Relaxed crystal structures

PaUTc2 (Fm-3m), relaxed in r2SCAN:
{"group": "Fm-3m", "cell": {"a": 6.822}, "sites": [["U", "4a", 0, 0, 0], ["Pa", "4b", 0.5, 0.5, 0.5], ["Tc", "8c", 0.25, 0.25, 0.25]]}

PaUPt2 (F-43m), relaxed in r2SCAN:
{"group": "F-43m", "cell": {"a": 6.726}, "sites": [["U", "4a", 0, 0, 0], ["Pa", "4c", 0.25, 0.25, 0.25], ["Pt", "4b", 0.5, 0.5, 0.5], ["Pt", "4d", 0.75, 0.75, 0.75]]}

PaUIr2 (F-43m), relaxed in r2SCAN:
{"group": "F-43m", "cell": {"a": 6.628}, "sites": [["U", "4a", 0, 0, 0], ["Pa", "4c", 0.25, 0.25, 0.25], ["Ir", "4b", 0.5, 0.5, 0.5], ["Ir", "4d", 0.75, 0.75, 0.75]]}

Pa2USi (I4/mcm), relaxed in r2SCAN:
{"group": "I4/mcm", "cell": {"a": 6.27, "c": 8.533}, "sites": [["Si", "4a", 0, 0, 0.25], ["U", "4b", 0, 0.5, 0.25], ["Pa", "8h", 0.2301, 0.7301, 0]]}

Pa2USn (I4/mcm), relaxed in r2SCAN:
{"group": "I4/mcm", "cell": {"a": 6.548, "c": 9.006}, "sites": [["Sn", "4a", 0, 0, 0.25], ["U", "4b", 0, 0.5, 0.25], ["Pa", "8h", 0.2307, 0.7307, 0]]}
